Relaxed structures from a DFT study of the Si vacancy at the C core of the basal 90° Shockley partial in SiC (P63mc)

They can include metastable forms and reference structures, such as a clean host or a free molecule. Learned potentials proposed many of the starting structures, and made any amorphous part.

The defect in the dipole's cell (C448Si447, charge +1, net moment 1 μB), relaxed in r2SCAN:
895
Lattice="19.5304 -20.1947 -1.4829 17.7455 20.1947 1.5496 0 0 12.3107" pbc="T T T"
Si 10.398 -2.308 -0.074
Si 5.36 -2.241 -0.052
C 19.097 -17.971 -0.008
Si 20.899 -17.346 0.001
C 20.98 -15.453 0.017
C 15.683 -15.424 -0.002
Si 17.46 -14.801 0.008
Si 22.774 -14.83 0.027
C 17.496 -12.909 0.022
C 22.812 -12.925 0.041
Si 15.735 -12.275 0.016
Si 21.04 -12.288 0.035
C 10.429 -10.409 0.013
C 15.735 -10.397 0.026
C 21.051 -10.393 0.044
Si 13.963 -9.777 0.021
Si 19.271 -9.761 0.038
C 8.65 -7.942 0.001
C 13.942 -7.9 0.028
C 19.25 -7.864 0.049
Si 10.427 -7.359 0.01
Si 15.697 -7.258 0.041
C 10.431 -5.52 0.004
C 31.81 -5.321 0.036
Si 6.955 -4.823 -0.022
Si 12.151 -4.821 0.032
Si 28.176 -4.592 0.037
C 7.047 -2.931 -0.049
C 12.122 -2.943 0.043
C 33.727 -2.812 0.011
C 28.162 -2.612 0.003
Si 31.957 -2.159 -0.009
Si 26.39 -12.327 0.058
C 26.399 -10.407 0.06
Si 24.619 -9.756 0.055
C 24.615 -7.837 0.064
C 29.972 -7.835 0.056
Si 21.021 -7.233 0.058
Si 26.398 -7.189 0.067
C 15.648 -5.375 0.056
C 20.968 -5.34 0.074
C 26.381 -5.263 0.077
Si 17.394 -4.728 0.066
Si 22.736 -4.697 0.086
C 17.283 -2.836 0.086
C 22.621 -2.8 0.114
Si 15.49 -2.219 0.081
Si 20.789 -2.189 0.102
Si 26.223 -2.094 0.119
C 15.254 -0.336 0.119
C 20.573 -0.304 0.121
Si 13.436 0.295 0.131
Si 18.759 0.322 0.106
Si 24.026 0.376 0.168
C 25.835 -0.226 0.269
C 29.526 -0.196 1.328
Si 18.243 -17.333 1.531
C 18.324 -15.443 1.546
Si 14.831 -14.774 1.539
Si 13.089 -12.266 1.549
Si 7.772 -7.327 1.534
C 7.791 -5.466 1.522
Si 9.56 -4.892 1.51
C 9.587 -3.063 1.455
C 4.454 -2.865 1.49
C 30.984 -2.757 1.541
Si 7.923 -2.354 1.497
Si 2.725 -2.211 1.487
Si 34.667 -2.189 1.544
Si 29.186 -2.079 1.512
C 2.948 -0.317 1.463
C 34.87 -0.293 1.511
Si 4.789 0.293 1.454
Si 36.681 0.333 1.529
Si 31.397 0.403 1.45
C 4.942 2.183 1.486
C 31.571 2.28 1.512
Si 6.781 2.762 1.5
Si 33.357 2.886 1.529
Si 28.169 3.023 1.52
C 6.821 4.668 1.524
C 28.176 4.866 1.543
Si 29.946 5.456 1.541
Si 10.429 10.425 1.548
C 15.8 12.305 1.538
C 21.106 12.292 1.542
Si 17.586 12.93 1.537
Si 22.879 12.902 1.541
Si 12.241 12.965 1.534
C 17.647 14.824 1.522
C 22.924 14.783 1.526
Si 14.098 15.48 1.515
Si 19.441 15.454 1.521
C 19.56 17.351 1.504
Si 17.815 17.994 1.498
C 23.654 -15.473 1.565
Si 20.109 -14.813 1.556
C 25.487 -12.952 1.592
C 14.853 -12.894 1.553
C 20.149 -12.915 1.57
Si 18.382 -12.283 1.564
Si 23.711 -12.3 1.584
C 13.086 -10.402 1.557
C 18.387 -10.395 1.574
C 23.724 -10.394 1.591
Si 11.312 -9.797 1.555
Si 16.613 -9.764 1.568
Si 21.941 -9.758 1.586
Si 27.291 -9.76 1.601
C 11.302 -7.936 1.556
C 16.588 -7.875 1.578
C 21.928 -7.853 1.596
C 27.295 -7.828 1.603
Si 13.055 -7.293 1.565
Si 18.351 -7.243 1.588
Si 23.706 -7.216 1.604
Si 29.079 -7.185 1.593
C 13.022 -5.423 1.574
C 18.295 -5.355 1.604
C 23.666 -5.313 1.62
C 29.09 -5.246 1.58
Si 14.746 -4.742 1.589
Si 20.052 -4.715 1.616
Si 25.445 -4.656 1.627
Si 30.92 -4.668 1.57
C 14.639 -2.837 1.607
C 19.932 -2.821 1.637
Si 12.844 -2.223 1.591
Si 18.119 -2.202 1.63
C 8.424 -0.494 1.599
C 17.908 -0.317 1.647
C 10.591 1.905 1.609
C 15.931 2.199 1.629
C 21.249 2.23 1.631
C 26.434 2.385 1.626
Si 12.325 2.744 1.614
Si 17.694 2.835 1.622
Si 22.982 2.884 1.632
C 12.232 4.646 1.592
C 17.611 4.724 1.6
C 22.92 4.765 1.603
Si 8.631 5.261 1.562
Si 14.017 5.317 1.592
Si 19.374 5.366 1.599
Si 24.66 5.438 1.591
C 8.637 7.199 1.558
C 13.988 7.226 1.574
C 19.338 7.259 1.58
C 24.643 7.306 1.574
C 29.951 7.322 1.557
Si 12.201 7.848 1.568
Si 17.555 7.878 1.576
Si 22.867 7.901 1.576
Si 28.179 7.93 1.558
C 12.205 9.766 1.553
C 17.55 9.769 1.559
C 22.858 9.773 1.563
Si 15.775 10.401 1.554
Si 21.091 10.404 1.558
Si 26.397 10.39 1.56
C 25.357 -2.748 1.662
Si 23.487 -2.163 1.657
C 12.437 -0.266 1.668
C 23.231 -0.279 1.706
Si 16.085 0.307 1.654
Si 21.413 0.34 1.665
C 10.922 0.341 1.782
Si 26.553 0.557 1.807
C 9.919 -0.537 2.147
Si 10.346 -2.303 2.939
Si 28.898 0.567 2.882
C 7.044 -2.933 3.039
Si 5.343 -2.243 3.029
C 5.589 -0.35 3.009
C 32.217 -0.264 2.994
Si 7.426 0.241 3.012
Si 2.07 0.321 3.002
Si 34.032 0.35 3.042
C 7.654 2.123 3.044
C 2.236 2.212 3.02
Si 4.052 2.825 3.027
C 16.892 17.362 3.038
C 19.098 -17.972 3.07
Si 20.899 -17.347 3.08
C 20.981 -15.454 3.095
C 15.685 -15.424 3.076
Si 17.462 -14.801 3.086
Si 22.775 -14.829 3.106
C 17.497 -12.908 3.1
C 22.813 -12.924 3.119
Si 15.735 -12.273 3.095
Si 21.041 -12.289 3.113
Si 26.389 -12.327 3.136
C 10.427 -10.406 3.09
C 15.734 -10.395 3.103
C 21.051 -10.393 3.121
C 26.399 -10.407 3.138
Si 13.962 -9.773 3.099
Si 19.272 -9.761 3.116
Si 24.619 -9.756 3.133
C 8.651 -7.931 3.076
C 13.94 -7.895 3.105
C 19.25 -7.864 3.126
C 24.615 -7.837 3.141
C 29.972 -7.836 3.133
Si 10.418 -7.324 3.087
Si 15.694 -7.254 3.115
Si 21.022 -7.233 3.136
Si 26.398 -7.19 3.145
C 10.409 -5.464 3.077
C 15.639 -5.369 3.128
C 31.81 -5.321 3.112
Si 6.955 -4.813 3.058
Si 12.138 -4.796 3.1
Si 17.386 -4.725 3.142
Si 28.18 -4.597 3.119
C 12.079 -2.913 3.107
C 33.729 -2.813 3.087
C 28.172 -2.621 3.088
Si 31.961 -2.158 3.068
C 34.197 2.239 3.067
C 28.994 2.394 3.056
Si 9.53 2.625 3.111
Si 30.77 2.952 3.062
C 9.532 4.579 3.099
C 14.926 4.699 3.137
C 20.273 4.738 3.141
C 25.547 4.833 3.13
C 30.805 4.818 3.08
Si 5.929 5.328 3.062
Si 11.313 5.269 3.122
Si 16.701 5.347 3.135
Si 22.026 5.387 3.139
Si 27.3 5.474 3.091
C 11.307 7.198 3.107
C 16.667 7.246 3.116
C 21.995 7.272 3.118
C 27.294 7.332 3.096
Si 9.53 7.847 3.096
Si 14.878 7.86 3.112
Si 20.217 7.887 3.116
Si 25.519 7.923 3.108
C 9.536 9.774 3.087
C 14.879 9.763 3.095
C 20.209 9.772 3.1
C 25.512 9.783 3.102
Si 13.103 10.405 3.09
Si 18.438 10.404 3.095
Si 23.74 10.399 3.098
C 13.125 12.321 3.075
C 18.461 12.301 3.078
C 23.746 12.274 3.083
Si 14.92 12.939 3.073
Si 20.24 12.924 3.078
C 14.975 14.838 3.057
C 20.298 14.813 3.063
Si 22.082 15.434 3.061
Si 16.78 15.463 3.056
C 20.968 -5.34 3.151
C 26.383 -5.264 3.156
Si 22.736 -4.698 3.163
C 17.262 -2.833 3.161
C 22.621 -2.8 3.189
Si 15.456 -2.216 3.16
Si 20.789 -2.189 3.178
Si 26.248 -2.1 3.201
C 15.19 -0.336 3.181
C 20.575 -0.304 3.196
Si 13.321 0.284 3.225
Si 18.758 0.323 3.182
Si 24.056 0.386 3.25
C 13.225 2.168 3.182
C 18.602 2.214 3.163
C 23.872 2.265 3.177
Si 15.003 2.808 3.166
Si 20.352 2.853 3.164
Si 25.572 2.978 3.177
C 25.928 -0.218 3.359
C 29.62 -0.203 4.414
C 8.229 -0.409 4.514
C 2.901 -0.317 4.547
Si 4.711 0.298 4.538
Si 31.424 0.391 4.532
Si 18.245 -17.334 4.611
C 23.653 -15.471 4.647
C 18.326 -15.443 4.624
Si 14.832 -14.772 4.617
Si 20.11 -14.814 4.635
C 14.853 -12.891 4.63
C 20.15 -12.915 4.648
Si 13.089 -12.263 4.627
Si 18.382 -12.283 4.642
C 13.084 -10.398 4.634
Si 11.31 -9.79 4.628
Si 16.612 -9.763 4.645
C 11.297 -7.926 4.625
Si 7.781 -7.314 4.611
Si 13.05 -7.284 4.64
C 7.808 -5.446 4.597
C 13.01 -5.408 4.649
Si 9.565 -4.82 4.606
C 4.438 -2.87 4.565
C 9.613 -2.922 4.59
C 30.997 -2.764 4.621
Si 7.911 -2.284 4.571
Si 2.71 -2.213 4.565
Si 34.668 -2.189 4.622
Si 29.209 -2.072 4.593
C 34.872 -0.293 4.587
Si 36.681 0.332 4.607
C 4.92 2.187 4.569
C 31.582 2.276 4.591
Si 6.758 2.782 4.587
Si 33.362 2.885 4.609
Si 28.161 3.033 4.623
C 6.812 4.68 4.608
C 28.176 4.874 4.622
Si 8.626 5.259 4.639
Si 29.946 5.459 4.624
C 8.637 7.198 4.634
C 24.643 7.307 4.65
C 29.951 7.325 4.635
Si 12.198 7.848 4.645
Si 28.178 7.932 4.636
C 12.203 9.765 4.63
C 17.549 9.768 4.636
C 22.86 9.777 4.64
Si 10.428 10.424 4.626
Si 15.774 10.401 4.63
Si 21.091 10.405 4.635
Si 26.398 10.398 4.637
C 15.8 12.305 4.614
C 21.108 12.293 4.62
Si 17.586 12.93 4.613
Si 22.881 12.905 4.619
Si 12.241 12.965 4.611
C 17.646 14.824 4.598
C 22.926 14.784 4.604
Si 14.098 15.48 4.592
Si 19.439 15.454 4.597
C 19.557 17.351 4.577
Si 17.812 17.994 4.572
C 18.002 19.89 4.55
C 25.487 -12.948 4.674
Si 23.711 -12.299 4.663
C 18.387 -10.394 4.651
C 23.724 -10.393 4.669
Si 21.942 -9.758 4.664
Si 27.29 -9.759 4.679
C 16.587 -7.873 4.653
C 21.928 -7.853 4.673
C 27.295 -7.828 4.682
Si 18.35 -7.242 4.664
Si 23.707 -7.216 4.682
Si 29.079 -7.185 4.672
C 18.293 -5.354 4.678
C 23.667 -5.313 4.697
C 29.093 -5.246 4.66
Si 14.744 -4.747 4.668
Si 20.05 -4.715 4.691
Si 25.446 -4.653 4.703
Si 30.925 -4.671 4.65
C 14.624 -2.86 4.688
C 19.928 -2.821 4.71
C 25.359 -2.746 4.734
Si 12.823 -2.258 4.683
Si 18.112 -2.202 4.701
Si 23.492 -2.164 4.73
C 12.409 -0.419 4.737
C 17.895 -0.317 4.712
Si 16.061 0.302 4.713
Si 21.422 0.341 4.733
C 10.399 2.033 4.704
C 15.926 2.195 4.7
C 21.251 2.23 4.705
C 26.431 2.392 4.717
Si 12.246 2.717 4.702
Si 17.69 2.832 4.697
Si 22.984 2.883 4.714
C 12.206 4.635 4.673
C 17.608 4.721 4.677
C 22.921 4.764 4.68
Si 14 5.307 4.671
Si 19.372 5.365 4.676
Si 24.661 5.438 4.67
C 13.982 7.221 4.652
C 19.336 7.258 4.656
Si 17.554 7.876 4.653
Si 22.868 7.904 4.653
C 23.245 -0.28 4.773
Si 10.129 0.155 4.947
Si 26.638 0.554 4.975
Si 28.838 0.555 5.92
Si 7.345 0.234 6.016
Si 6.945 -4.828 6.124
C 7.022 -2.957 6.09
Si 5.326 -2.251 6.101
Si 31.969 -2.158 6.149
C 5.535 -0.353 6.069
C 32.238 -0.267 6.077
Si 2.058 0.321 6.093
Si 34.04 0.348 6.124
C 7.629 2.122 6.139
C 2.232 2.212 6.104
C 34.203 2.238 6.146
C 29.01 2.399 6.131
Si 4.045 2.828 6.114
Si 30.769 2.951 6.139
Si 5.927 5.333 6.149
Si 14.92 12.938 6.15
C 14.975 14.837 6.134
C 20.293 14.811 6.139
Si 22.076 15.43 6.137
Si 16.78 15.463 6.134
C 16.894 17.362 6.115
C 19.099 -17.972 6.152
Si 20.899 -17.347 6.164
C 20.981 -15.453 6.175
C 15.686 -15.424 6.153
Si 17.462 -14.801 6.163
Si 22.775 -14.83 6.188
C 17.497 -12.908 6.177
C 22.814 -12.924 6.199
Si 15.735 -12.273 6.171
Si 21.041 -12.289 6.191
Si 26.388 -12.325 6.219
C 10.427 -10.406 6.165
C 15.734 -10.394 6.18
C 21.051 -10.393 6.199
C 26.398 -10.405 6.217
Si 13.961 -9.772 6.174
Si 19.272 -9.761 6.193
Si 24.619 -9.755 6.212
C 8.649 -7.934 6.153
C 13.939 -7.895 6.178
C 19.25 -7.864 6.202
C 24.615 -7.835 6.219
C 29.972 -7.836 6.212
Si 10.415 -7.327 6.157
Si 15.695 -7.256 6.191
Si 21.022 -7.233 6.213
Si 26.399 -7.187 6.223
C 10.405 -5.468 6.156
C 15.641 -5.374 6.204
C 20.968 -5.34 6.227
C 26.383 -5.261 6.233
C 31.813 -5.323 6.191
Si 12.137 -4.804 6.199
Si 17.387 -4.727 6.217
Si 22.737 -4.696 6.239
Si 28.179 -4.588 6.196
C 12.076 -2.924 6.236
C 17.265 -2.835 6.234
C 33.735 -2.815 6.166
C 28.17 -2.606 6.163
Si 15.458 -2.221 6.227
Si 20.791 -2.189 6.249
C 15.192 -0.34 6.245
Si 18.759 0.322 6.245
C 13.206 2.148 6.238
C 18.602 2.213 6.235
Si 9.495 2.684 6.239
Si 14.992 2.799 6.23
Si 20.351 2.852 6.239
C 9.515 4.612 6.205
C 14.921 4.694 6.212
C 20.273 4.738 6.217
C 25.543 4.837 6.209
C 30.81 4.82 6.157
Si 11.309 5.278 6.207
Si 16.698 5.344 6.21
Si 22.026 5.387 6.215
Si 27.297 5.476 6.171
C 11.306 7.204 6.187
C 16.665 7.244 6.193
C 21.995 7.272 6.194
C 27.293 7.334 6.173
Si 9.528 7.847 6.177
Si 14.878 7.861 6.187
Si 20.217 7.887 6.192
Si 25.518 7.925 6.185
C 9.534 9.774 6.166
C 14.879 9.763 6.171
C 20.208 9.771 6.176
C 25.513 9.785 6.177
Si 13.102 10.405 6.167
Si 18.437 10.403 6.171
Si 23.742 10.403 6.175
C 13.125 12.321 6.152
C 18.46 12.3 6.155
C 23.752 12.282 6.16
Si 20.237 12.923 6.155
C 22.623 -2.799 6.262
Si 10.321 -2.362 6.256
Si 26.226 -2.082 6.282
C 20.578 -0.304 6.263
Si 13.311 0.253 6.264
Si 24.047 0.372 6.338
C 23.865 2.261 6.257
Si 25.564 2.979 6.252
C 25.841 -0.223 6.446
C 9.79 -0.559 6.689
C 8.261 -0.557 7.382
C 29.624 -0.198 7.477
C 4.438 -2.874 7.646
Si 7.879 -2.388 7.629
Si 2.711 -2.214 7.647
C 2.909 -0.318 7.635
Si 4.725 0.295 7.625
Si 31.414 0.386 7.601
C 17.995 19.89 7.636
Si 18.243 -17.333 7.689
C 23.654 -15.475 7.729
C 18.325 -15.442 7.702
Si 14.831 -14.773 7.692
Si 20.108 -14.813 7.713
C 14.854 -12.892 7.707
C 20.149 -12.914 7.726
Si 13.09 -12.265 7.703
Si 18.382 -12.283 7.719
Si 23.711 -12.3 7.742
C 13.085 -10.4 7.71
C 18.387 -10.395 7.728
C 23.724 -10.393 7.747
Si 11.311 -9.795 7.702
Si 16.613 -9.764 7.722
Si 21.941 -9.758 7.742
C 11.299 -7.932 7.698
C 16.588 -7.876 7.729
Si 7.766 -7.339 7.69
Si 13.054 -7.294 7.717
Si 18.351 -7.244 7.741
Si 29.079 -7.182 7.749
C 7.779 -5.485 7.675
C 13.022 -5.424 7.73
C 29.092 -5.243 7.736
Si 9.543 -4.915 7.713
Si 14.754 -4.754 7.747
Si 30.925 -4.668 7.727
C 9.551 -3.094 7.744
C 30.997 -2.764 7.697
Si 34.671 -2.19 7.702
Si 29.209 -2.058 7.665
C 34.877 -0.294 7.671
Si 36.683 0.331 7.694
C 4.919 2.186 7.655
C 31.585 2.274 7.667
Si 6.755 2.777 7.674
Si 33.361 2.883 7.685
Si 28.162 3.028 7.688
C 6.811 4.678 7.694
C 12.231 4.661 7.75
C 28.176 4.873 7.698
Si 8.622 5.27 7.737
Si 14.013 5.321 7.747
Si 24.658 5.44 7.746
Si 29.946 5.458 7.699
C 8.635 7.204 7.721
C 13.989 7.229 7.73
C 19.337 7.258 7.733
C 24.642 7.308 7.727
C 29.951 7.325 7.712
Si 12.2 7.85 7.724
Si 17.554 7.876 7.729
Si 22.867 7.903 7.729
Si 28.178 7.932 7.712
C 12.204 9.767 7.708
C 17.549 9.768 7.712
C 22.858 9.776 7.714
Si 10.428 10.424 7.704
Si 15.774 10.401 7.708
Si 21.089 10.403 7.712
Si 26.397 10.396 7.713
C 15.8 12.305 7.691
C 21.104 12.29 7.696
Si 17.585 12.929 7.691
Si 22.877 12.9 7.696
Si 12.242 12.964 7.69
C 17.645 14.823 7.676
C 22.917 14.776 7.68
Si 14.101 15.479 7.671
Si 19.438 15.452 7.675
C 19.554 17.35 7.659
Si 17.809 17.993 7.654
C 25.487 -12.952 7.755
Si 27.291 -9.758 7.757
C 21.927 -7.853 7.751
C 27.295 -7.826 7.759
Si 23.706 -7.215 7.759
C 18.296 -5.356 7.753
C 23.664 -5.313 7.774
Si 20.053 -4.715 7.767
Si 25.444 -4.653 7.781
C 14.654 -2.863 7.772
C 19.934 -2.821 7.784
C 25.35 -2.749 7.814
Si 12.869 -2.266 7.781
Si 18.123 -2.203 7.771
Si 23.483 -2.16 7.809
C 17.911 -0.318 7.779
Si 16.086 0.303 7.773
Si 21.409 0.339 7.813
C 10.5 2.083 7.805
C 15.927 2.195 7.767
C 21.245 2.23 7.783
C 26.428 2.391 7.788
Si 12.291 2.759 7.781
Si 17.691 2.833 7.768
Si 22.979 2.881 7.788
C 17.609 4.722 7.752
C 22.918 4.764 7.757
Si 19.373 5.365 7.751
C 12.557 -0.388 7.869
C 23.213 -0.28 7.856
Si 10.702 0.192 8.05
Si 26.619 0.546 8.03
Si 7.51 0.202 9.024
Si 28.827 0.549 8.971
C 5.634 -0.359 9.121
C 19.096 -17.971 9.23
Si 20.897 -17.346 9.24
C 15.685 -15.425 9.23
Si 17.46 -14.801 9.241
Si 15.735 -12.274 9.249
C 10.428 -10.409 9.242
C 8.648 -7.944 9.232
Si 10.423 -7.357 9.243
C 10.419 -5.514 9.246
Si 6.941 -4.844 9.209
C 7.017 -2.971 9.181
C 33.734 -2.816 9.244
C 28.166 -2.606 9.238
Si 5.339 -2.249 9.176
Si 31.967 -2.157 9.224
C 32.234 -0.267 9.153
Si 2.077 0.32 9.182
Si 34.034 0.348 9.201
C 7.683 2.096 9.19
C 2.236 2.211 9.188
C 34.201 2.238 9.223
C 29.005 2.395 9.203
Si 4.052 2.823 9.198
Si 30.765 2.947 9.209
C 30.809 4.818 9.233
Si 5.929 5.326 9.232
Si 27.296 5.475 9.244
C 27.293 7.333 9.25
C 9.535 9.776 9.245
Si 13.103 10.406 9.245
Si 18.437 10.403 9.249
C 13.126 12.321 9.231
C 18.459 12.299 9.233
C 23.74 12.267 9.238
Si 14.92 12.938 9.228
Si 20.236 12.921 9.232
C 14.976 14.836 9.213
C 20.292 14.81 9.218
Si 22.075 15.426 9.216
Si 16.781 15.462 9.213
C 16.896 17.361 9.197
C 20.979 -15.452 9.252
Si 22.773 -14.829 9.264
C 17.497 -12.908 9.255
C 22.811 -12.924 9.276
Si 21.04 -12.288 9.268
Si 26.39 -12.326 9.296
C 15.735 -10.396 9.258
C 21.051 -10.393 9.277
C 26.4 -10.405 9.294
Si 13.962 -9.777 9.252
Si 19.271 -9.761 9.271
Si 24.619 -9.755 9.289
C 13.942 -7.901 9.257
C 19.249 -7.864 9.28
C 24.615 -7.836 9.297
C 29.972 -7.834 9.289
Si 15.698 -7.261 9.269
Si 21.021 -7.233 9.29
Si 26.398 -7.187 9.3
C 15.652 -5.381 9.281
C 20.967 -5.34 9.305
C 26.382 -5.262 9.311
C 31.812 -5.323 9.269
Si 12.147 -4.826 9.273
Si 17.397 -4.731 9.295
Si 22.735 -4.697 9.317
Si 28.177 -4.586 9.271
C 12.096 -2.946 9.307
C 17.291 -2.838 9.311
C 22.619 -2.801 9.342
Si 10.324 -2.432 9.298
Si 15.5 -2.224 9.304
Si 20.788 -2.189 9.329
C 15.278 -0.34 9.326
C 20.567 -0.305 9.346
Si 13.464 0.27 9.349
Si 18.755 0.321 9.327
C 13.249 2.158 9.317
C 18.599 2.213 9.312
C 23.861 2.262 9.333
Si 9.55 2.649 9.321
Si 15.017 2.812 9.309
Si 20.349 2.852 9.316
Si 25.561 2.978 9.319
C 9.531 4.598 9.292
C 14.934 4.703 9.289
C 20.272 4.738 9.295
C 25.542 4.837 9.285
Si 11.318 5.278 9.286
Si 16.706 5.349 9.288
Si 22.025 5.387 9.291
C 11.309 7.205 9.266
C 16.67 7.248 9.271
C 21.995 7.272 9.272
Si 9.53 7.849 9.258
Si 14.881 7.864 9.266
Si 20.217 7.886 9.269
Si 25.518 7.923 9.262
C 14.881 9.765 9.25
C 20.208 9.77 9.253
C 25.511 9.782 9.254
Si 23.737 10.395 9.252
Si 26.222 -2.082 9.356
Si 24.035 0.371 9.408
C 25.829 -0.224 9.516
C 9.925 -0.607 9.642
C 8.39 -0.55 10.452
C 29.615 -0.201 10.546
C 4.451 -2.866 10.727
Si 7.92 -2.382 10.694
Si 2.725 -2.212 10.727
Si 29.205 -2.061 10.738
C 2.965 -0.318 10.714
Si 4.82 0.287 10.702
Si 31.404 0.386 10.67
C 4.951 2.177 10.73
C 31.581 2.273 10.742
Si 6.795 2.743 10.744
Si 14.1 15.479 10.749
C 19.558 17.351 10.741
Si 17.813 17.994 10.735
C 18.005 19.89 10.723
Si 18.24 -17.332 10.766
C 23.655 -15.476 10.8
C 18.322 -15.442 10.78
Si 14.831 -14.774 10.769
Si 20.107 -14.812 10.79
C 25.486 -12.954 10.827
C 14.855 -12.894 10.785
C 20.148 -12.914 10.803
Si 13.091 -12.269 10.781
Si 18.381 -12.283 10.797
Si 23.711 -12.3 10.818
C 13.088 -10.406 10.789
C 18.387 -10.395 10.807
C 23.724 -10.394 10.824
Si 11.314 -9.805 10.783
Si 16.612 -9.764 10.801
Si 21.941 -9.758 10.819
Si 27.292 -9.758 10.834
C 11.306 -7.948 10.782
C 16.588 -7.875 10.81
C 21.927 -7.853 10.829
C 27.295 -7.827 10.837
Si 7.767 -7.342 10.769
Si 13.058 -7.3 10.797
Si 18.351 -7.244 10.821
Si 23.705 -7.216 10.837
Si 29.079 -7.183 10.826
C 7.784 -5.487 10.757
C 13.032 -5.429 10.807
C 18.296 -5.356 10.836
C 29.091 -5.244 10.813
Si 9.554 -4.931 10.788
Si 14.767 -4.762 10.822
Si 20.054 -4.716 10.847
Si 30.923 -4.669 10.803
C 9.57 -3.118 10.795
C 14.692 -2.876 10.84
C 30.993 -2.764 10.773
Si 12.929 -2.283 10.836
Si 34.667 -2.19 10.78
C 34.866 -0.293 10.752
Si 36.679 0.333 10.772
Si 17.7 2.835 10.849
Si 33.357 2.883 10.76
Si 28.162 3.029 10.755
C 12.232 4.643 10.825
C 6.826 4.657 10.769
C 17.613 4.724 10.832
C 22.918 4.764 10.835
C 28.175 4.873 10.774
Si 8.633 5.259 10.813
Si 14.016 5.316 10.824
Si 19.376 5.366 10.83
Si 24.659 5.439 10.822
Si 29.946 5.457 10.773
C 8.637 7.199 10.798
C 13.989 7.226 10.807
C 19.339 7.259 10.812
C 24.642 7.306 10.806
C 29.952 7.324 10.789
Si 12.202 7.851 10.802
Si 17.557 7.878 10.808
Si 22.867 7.901 10.808
Si 28.179 7.929 10.789
C 12.205 9.767 10.786
C 17.55 9.77 10.791
C 22.857 9.772 10.794
Si 10.429 10.426 10.782
Si 15.775 10.402 10.786
Si 21.088 10.401 10.79
Si 26.396 10.389 10.792
C 15.8 12.305 10.77
C 21.102 12.288 10.774
Si 17.586 12.93 10.77
Si 22.873 12.894 10.775
Si 12.242 12.965 10.767
C 17.647 14.824 10.755
C 22.913 14.771 10.76
Si 19.44 15.453 10.755
C 23.664 -5.314 10.852
Si 25.443 -4.655 10.858
C 19.937 -2.822 10.868
C 25.348 -2.751 10.891
Si 18.127 -2.204 10.858
Si 23.481 -2.162 10.887
C 12.699 -0.407 10.899
C 17.918 -0.319 10.874
C 23.209 -0.281 10.933
Si 16.104 0.306 10.873
Si 21.404 0.339 10.893
C 10.531 1.971 10.899
C 15.941 2.198 10.851
C 21.243 2.23 10.862
C 26.425 2.394 10.859
Si 12.306 2.729 10.857
Si 22.978 2.882 10.862
Si 10.853 -0.052 11.092
Si 26.608 0.55 11.079
Si 28.811 0.555 12.022
C 5.73 -0.361 12.237
C 32.202 -0.265 12.238
Si 7.691 0.193 12.22
Si 2.085 0.321 12.243
Si 34.023 0.351 12.283
C 7.725 2.091 12.285
C 2.24 2.212 12.257
C 34.194 2.239 12.302
C 29.003 2.393 12.275
Si 4.058 2.822 12.264
Si 30.763 2.949 12.281
C 30.807 4.818 12.31
Si 5.931 5.323 12.299
Si 27.299 5.473 12.322
C 11.311 7.202 12.341
C 16.67 7.249 12.349
C 27.294 7.331 12.329
Si 9.532 7.849 12.333
Si 14.881 7.863 12.344
Si 20.217 7.887 12.349
Si 25.519 7.921 12.341
C 9.537 9.776 12.321
C 14.881 9.764 12.328
C 20.208 9.771 12.333
C 25.511 9.779 12.334
Si 13.103 10.406 12.323
Si 18.438 10.404 12.328
Si 23.737 10.393 12.331
C 13.126 12.321 12.309
C 18.46 12.3 12.312
C 23.741 12.266 12.317
Si 14.92 12.938 12.307
Si 20.238 12.922 12.311
C 14.976 14.837 12.291
C 20.296 14.812 12.297
Si 22.079 15.431 12.295
Si 16.78 15.463 12.291
C 16.893 17.362 12.275
C 13.269 2.171 12.391
C 18.601 2.214 12.397
C 23.864 2.263 12.41
Si 9.588 2.625 12.372
Si 15.03 2.817 12.387
Si 20.351 2.853 12.397
Si 25.563 2.98 12.388
C 9.547 4.581 12.362
C 14.937 4.705 12.368
C 20.273 4.738 12.375
C 25.544 4.835 12.364
Si 11.323 5.274 12.358
Si 16.708 5.352 12.367
Si 22.026 5.387 12.371
C 21.995 7.271 12.351
C 18.01 19.891 13.789
